Relaxed structures from a DFT study of the etch step SF6(g) → 2 F (each on 1 Zr) + SF4 (on 1 Zr), where the SF4 is held only through its F, with no bond from its S to the surface (SF6 breaking its S-F bond) on bare ZrN(100)

They can include metastable forms and reference structures, such as a clean host or a free molecule. Learned potentials proposed many of the starting structures, and made any amorphous part.

A slab (F6N52SZr52), relaxed in r2SCAN+rVV10 with the first 52 atoms held:
111
Lattice="11.6696 0 0 0 11.6696 0 0 0 25" pbc="T T F"
N 0 0 6
Zr 2.244 0.449 6
N 4.488 0.898 6
Zr 6.732 1.347 6
N 8.977 1.795 6
Zr 11.221 2.244 6
N 1.795 2.693 6
Zr 4.04 3.142 6
N 6.284 3.591 6
Zr 8.528 4.04 6
N 10.772 4.488 6
Zr 1.347 4.937 6
N 3.591 5.386 6
Zr 5.835 5.835 6
N 8.079 6.284 6
Zr 10.323 6.732 6
N 0.898 7.181 6
Zr 3.142 7.63 6
N 5.386 8.079 6
Zr 7.63 8.528 6
N 9.874 8.977 6
Zr 0.449 9.425 6
N 2.693 9.874 6
Zr 4.937 10.323 6
N 7.181 10.772 6
Zr 9.425 11.221 6
Zr 0 0 8.289
N 2.244 0.449 8.289
Zr 4.488 0.898 8.289
N 6.732 1.347 8.289
Zr 8.977 1.795 8.289
N 11.221 2.244 8.289
Zr 1.795 2.693 8.289
N 4.04 3.142 8.289
Zr 6.284 3.591 8.289
N 8.528 4.04 8.289
Zr 10.772 4.488 8.289
N 1.347 4.937 8.289
Zr 3.591 5.386 8.289
N 5.835 5.835 8.289
Zr 8.079 6.284 8.289
N 10.323 6.732 8.289
Zr 0.898 7.181 8.289
N 3.142 7.63 8.289
Zr 5.386 8.079 8.289
N 7.63 8.528 8.289
Zr 9.874 8.977 8.289
N 0.449 9.425 8.289
Zr 2.693 9.874 8.289
N 4.937 10.323 8.289
Zr 7.181 10.772 8.289
N 9.425 11.221 8.289
N 0 0.001 10.64
Zr 2.237 0.424 10.57
N 4.48 0.892 10.612
Zr 6.734 1.345 10.584
N 8.982 1.785 10.609
Zr 11.224 2.231 10.569
N 1.796 2.678 10.609
Zr 4.04 3.139 10.58
N 6.284 3.59 10.596
Zr 8.528 4.041 10.58
N 10.771 4.493 10.611
Zr 1.347 4.937 10.583
N 3.588 5.396 10.605
Zr 5.834 5.834 10.582
N 8.082 6.288 10.606
Zr 10.32 6.755 10.567
N 0.895 7.192 10.615
Zr 3.135 7.651 10.568
N 5.39 8.082 10.616
Zr 7.646 8.534 10.574
Zr 0.446 9.441 10.576
Zr 4.919 10.318 10.572
N 7.182 10.77 10.621
Zr 9.442 11.203 10.569
N 9.881 8.979 10.664
N 2.687 9.873 10.664
Zr 4.495 0.907 12.776
Zr 8.965 1.807 12.772
Zr 1.797 2.712 12.772
Zr 6.282 3.59 12.773
Zr 10.774 4.482 12.77
Zr 3.595 5.374 12.771
Zr 8.077 6.274 12.774
Zr 0.904 7.16 12.77
Zr 5.386 8.07 12.774
N 0.45 9.427 12.829
Zr 7.18 10.778 12.775
Zr 11.663 0.027 12.892
N 2.248 0.45 12.856
N 6.733 1.343 12.931
N 11.218 2.254 12.882
N 4.039 3.137 12.928
N 8.53 4.043 12.926
N 1.345 4.939 12.932
N 5.835 5.838 12.926
N 10.326 6.727 12.866
N 3.144 7.623 12.868
N 7.632 8.529 12.89
N 4.933 10.321 12.889
N 9.419 11.221 12.859
Zr 9.873 8.97 12.993
Zr 2.696 9.869 13.003
F 10.09 8.948 15.019
F 2.508 9.767 15.018
F 11.643 0.101 15.058
S 0.279 10.082 16.122
F 10.7 10.537 16.931
F 0.503 8.801 17.048
F 1.266 10.948 16.96
